Relaxed structures from a DFT study of Ni on Ta's site in Ta (Im-3m)

They can include metastable forms and reference structures, such as a clean host or a free molecule. Learned potentials proposed many of the starting structures, and made any amorphous part.

A periodic cell (NiTa215), relaxed in r2SCAN:
216
Lattice="-9.9163 9.9163 9.9163 9.9163 -9.9163 9.9163 9.9163 9.9163 -9.9163" pbc="T T T"
Ta 8.29 8.29 -8.29
Ta 6.622 6.622 -6.622
Ta 9.916 6.626 -6.626
Ta 6.626 9.916 -6.626
Ta 4.958 4.958 -4.958
Ta 8.265 4.963 -4.963
Ta 11.568 4.963 -4.963
Ta 4.963 8.265 -4.963
Ta 8.268 8.268 -4.972
Ta 4.963 11.568 -4.963
Ta 3.295 3.295 -3.295
Ta 6.606 3.304 -3.304
Ta 9.916 3.308 -3.308
Ta 13.226 3.304 -3.304
Ta 3.304 6.606 -3.304
Ta 6.612 6.612 -3.31
Ta 9.916 6.614 -3.31
Ta 3.308 9.916 -3.308
Ta 6.614 9.916 -3.31
Ta 3.304 13.226 -3.304
Ta 8.264 1.654 -1.654
Ta 11.568 1.654 -1.654
Ta 4.954 4.954 -1.651
Ta 8.262 4.958 -1.654
Ta 11.571 4.958 -1.654
Ta 1.654 8.264 -1.654
Ta 4.958 8.262 -1.654
Ta 8.263 8.263 -1.652
Ta 1.654 11.568 -1.654
Ta 4.958 11.571 -1.654
Ta 1.626 1.626 -1.626
Ta 4.944 1.649 -1.649
Ta 14.889 1.649 -1.649
Ta 1.649 4.944 -1.649
Ta 1.649 14.889 -1.649
Ni 0 0 0
Ta 3.316 0 0
Ta 6.621 0 0
Ta 9.916 0 0
Ta 13.212 0 0
Ta 16.517 0 0
Ta 0 3.316 0
Ta 3.29 3.29 0
Ta 6.606 3.302 0
Ta 9.916 3.308 0
Ta 13.227 3.302 0
Ta 0 6.621 0
Ta 3.302 6.606 0
Ta 6.608 6.608 0
Ta 9.916 6.609 0
Ta 0 9.916 0
Ta 3.308 9.916 0
Ta 6.609 9.916 0
Ta 0 13.212 0
Ta 3.302 13.227 0
Ta 0 16.517 0
Ta 1.626 -1.626 1.626
Ta 4.944 -1.649 1.649
Ta 14.889 -1.649 1.649
Ta -1.626 1.626 1.626
Ta 1.626 1.626 1.626
Ta 4.944 1.649 1.649
Ta 14.889 1.649 1.649
Ta -1.649 4.944 1.649
Ta 1.649 4.944 1.649
Ta -1.649 14.889 1.649
Ta 1.649 14.889 1.649
Ta 8.264 -1.654 1.654
Ta 11.568 -1.654 1.654
Ta 8.264 1.654 1.654
Ta 11.568 1.654 1.654
Ta 4.954 4.954 1.651
Ta 8.262 4.958 1.654
Ta 11.571 4.958 1.654
Ta -1.654 8.264 1.654
Ta 1.654 8.264 1.654
Ta 4.958 8.262 1.654
Ta 8.263 8.263 1.652
Ta -1.654 11.568 1.654
Ta 1.654 11.568 1.654
Ta 4.958 11.571 1.654
Ta 3.295 -3.295 3.295
Ta 6.606 -3.304 3.304
Ta 9.916 -3.308 3.308
Ta 13.226 -3.304 3.304
Ta 0 0 3.316
Ta 3.29 0 3.29
Ta 6.606 0 3.302
Ta 9.916 0 3.308
Ta 13.227 0 3.302
Ta -3.295 3.295 3.295
Ta 0 3.29 3.29
Ta 3.295 3.295 3.295
Ta 6.606 3.304 3.304
Ta 9.916 3.308 3.308
Ta 13.226 3.304 3.304
Ta -3.304 6.606 3.304
Ta 0 6.606 3.302
Ta 3.304 6.606 3.304
Ta 6.612 6.612 3.31
Ta 9.916 6.614 3.31
Ta -3.308 9.916 3.308
Ta 0 9.916 3.308
Ta 3.308 9.916 3.308
Ta 6.614 9.916 3.31
Ta -3.304 13.226 3.304
Ta 0 13.227 3.302
Ta 3.304 13.226 3.304
Ta 1.649 -1.649 4.944
Ta -1.649 1.649 4.944
Ta 1.649 1.649 4.944
Ta 4.958 -4.958 4.958
Ta 8.265 -4.963 4.963
Ta 11.568 -4.963 4.963
Ta 4.954 -1.651 4.954
Ta 8.262 -1.654 4.958
Ta 11.571 -1.654 4.958
Ta 4.954 1.651 4.954
Ta 8.262 1.654 4.958
Ta 11.571 1.654 4.958
Ta -4.958 4.958 4.958
Ta -1.651 4.954 4.954
Ta 1.651 4.954 4.954
Ta 4.958 4.958 4.958
Ta 8.265 4.963 4.963
Ta 11.568 4.963 4.963
Ta -4.963 8.265 4.963
Ta -1.654 8.262 4.958
Ta 1.654 8.262 4.958
Ta 4.963 8.265 4.963
Ta 8.268 8.268 4.972
Ta -4.963 11.568 4.963
Ta -1.654 11.571 4.958
Ta 1.654 11.571 4.958
Ta 4.963 11.568 4.963
Ta 6.622 -6.622 6.622
Ta 9.916 -6.626 6.626
Ta 3.304 -3.304 6.606
Ta 6.612 -3.31 6.612
Ta 9.916 -3.31 6.614
Ta 0 0 6.621
Ta 3.302 0 6.606
Ta 6.608 0 6.608
Ta 9.916 0 6.609
Ta -3.304 3.304 6.606
Ta 0 3.302 6.606
Ta 3.304 3.304 6.606
Ta 6.612 3.31 6.612
Ta 9.916 3.31 6.614
Ta -6.622 6.622 6.622
Ta -3.31 6.612 6.612
Ta 0 6.608 6.608
Ta 3.31 6.612 6.612
Ta 6.622 6.622 6.622
Ta 9.916 6.626 6.626
Ta -6.626 9.916 6.626
Ta -3.31 9.916 6.614
Ta 0 9.916 6.609
Ta 3.31 9.916 6.614
Ta 6.626 9.916 6.626
Ta 8.29 -8.29 8.29
Ta 4.963 -4.963 8.265
Ta 8.268 -4.972 8.268
Ta 1.654 -1.654 8.264
Ta 4.958 -1.654 8.262
Ta 8.263 -1.652 8.263
Ta -1.654 1.654 8.264
Ta 1.654 1.654 8.264
Ta 4.958 1.654 8.262
Ta 8.263 1.652 8.263
Ta -4.963 4.963 8.265
Ta -1.654 4.958 8.262
Ta 1.654 4.958 8.262
Ta 4.963 4.963 8.265
Ta 8.268 4.972 8.268
Ta -8.29 8.29 8.29
Ta -4.972 8.268 8.268
Ta -1.652 8.263 8.263
Ta 1.652 8.263 8.263
Ta 4.972 8.268 8.268
Ta 8.29 8.29 8.29
Ta 6.626 -6.626 9.916
Ta 3.308 -3.308 9.916
Ta 6.614 -3.31 9.916
Ta 0 0 9.916
Ta 3.308 0 9.916
Ta 6.609 0 9.916
Ta -3.308 3.308 9.916
Ta 0 3.308 9.916
Ta 3.308 3.308 9.916
Ta 6.614 3.31 9.916
Ta -6.626 6.626 9.916
Ta -3.31 6.614 9.916
Ta 0 6.609 9.916
Ta 3.31 6.614 9.916
Ta 6.626 6.626 9.916
Ta 4.963 -4.963 11.568
Ta 1.654 -1.654 11.568
Ta 4.958 -1.654 11.571
Ta -1.654 1.654 11.568
Ta 1.654 1.654 11.568
Ta 4.958 1.654 11.571
Ta -4.963 4.963 11.568
Ta -1.654 4.958 11.571
Ta 1.654 4.958 11.571
Ta 4.963 4.963 11.568
Ta 3.304 -3.304 13.226
Ta 0 0 13.212
Ta 3.302 0 13.227
Ta -3.304 3.304 13.226
Ta 0 3.302 13.227
Ta 3.304 3.304 13.226
Ta 1.649 -1.649 14.889
Ta -1.649 1.649 14.889
Ta 1.649 1.649 14.889
Ta 0 0 16.517
